Relaxed structures: amorphous Si37B35Al28 oxide

A learned potential made each cell by melting and quenching, and DFT then relaxed it at 0 K.

A cell of the glass, with its volume free (Al11B13O64Si14), relaxed in r2SCAN+rVV10:
102
Lattice="10.9959 0 0 0 10.9959 0 0 0 10.9959" pbc="T T T"
O 7.145 3.59 0.186
O 4.625 4.707 0.332
Si 10.884 8.422 0.416
Si 3.715 3.389 0.5
O 10.723 3.418 0.505
Si 4.718 6.267 0.531
O 3.21 6.877 0.538
O 6.779 8.895 0.616
O 1.445 8.865 0.656
B 7.47 3.776 1.475
Si 2.52 7.994 1.489
O 0.554 1.521 1.628
B 10.809 2.67 1.645
O 9.905 8.241 1.689
Al 8.325 8.928 1.788
O 7.637 5.02 2.02
O 5.348 6.759 1.98
O 3.839 8.894 1.989
O 3.616 3.147 2.109
Al 5.706 8.597 2.14
O 7.648 2.644 2.289
O 8.349 10.519 2.422
O 2.757 0.388 2.572
O 10.165 3.141 2.743
O 1.733 7.587 2.839
Si 1.209 0.694 2.876
Al 6.872 6.255 2.87
O 7.288 7.965 2.879
O 0.448 10.308 3.181
O 5.462 10.007 3.309
Al 3.611 10.119 3.31
Si 8.804 2.563 3.409
B 4.062 3.206 3.39
B 8.868 10.811 3.627
O 5.275 3.759 3.757
Al 0.94 8.789 3.834
O 9.109 1.105 4.013
O 1.122 1.734 4.152
O 3.286 2.724 4.399
B 1.903 2.779 4.466
O 6.399 5.737 4.465
O 9.187 9.81 4.538
B 5.587 10.786 4.46
O 8.426 3.557 4.645
B 5.923 4.532 4.665
O 2.467 9.376 4.67
O 1.381 3.994 4.842
O 6.601 0.461 4.937
O 9.779 5.832 4.874
O 10.729 7.996 4.943
O 4.268 10.895 5.006
B 9.36 8.706 5.241
B 10.829 6.592 5.26
Si 9.156 4.556 5.66
O 0.938 6.084 5.861
O 6.111 3.998 6.04
B 1.305 4.741 5.967
Si 3.057 10.222 5.973
O 8.601 8.142 6.152
O 2.172 0.358 6.636
O 10.261 3.832 6.564
Al 6.661 0.779 6.654
B 5.074 3.256 6.712
O 8.066 5.171 6.709
O 3.984 4.017 6.853
B 6.931 4.628 7.132
O 3.703 9.24 7.099
O 8.161 1.375 7.21
O 5.347 2.024 7.165
O 1.714 4.209 7.195
O 6.016 10.38 7.422
B 2.86 3.53 7.49
Al 8.934 8.274 7.873
O 9.859 9.738 7.92
Al 10.39 3.464 8.221
O 10.022 6.937 8.202
Si 4.72 9.907 8.212
Al 2.152 0.85 8.347
O 3.026 2.466 8.312
O 6.487 4.471 8.369
O 3.893 0.218 8.809
Si 8.166 1.583 8.816
O 8.775 3.16 8.95
Al 4.904 1.702 9.111
O 0.593 2.489 9.077
O 7.634 8.256 9.067
O 0.938 10.922 9.131
Si 10.382 10.511 9.216
O 6.648 1.475 9.341
O 0.049 4.786 9.358
O 9.317 0.728 9.543
O 5.107 9.021 9.491
Si 10.117 6.187 9.599
Al 7.648 4.37 9.757
O 8.682 5.696 10.087
Si 6.425 8.26 10.077
Si 0.778 3.559 10.297
O 5.771 6.792 10.416
O 10.164 9.535 10.514
O 4.331 2.205 10.662
O 10.991 6.97 10.697
O 2.236 3.79 10.896
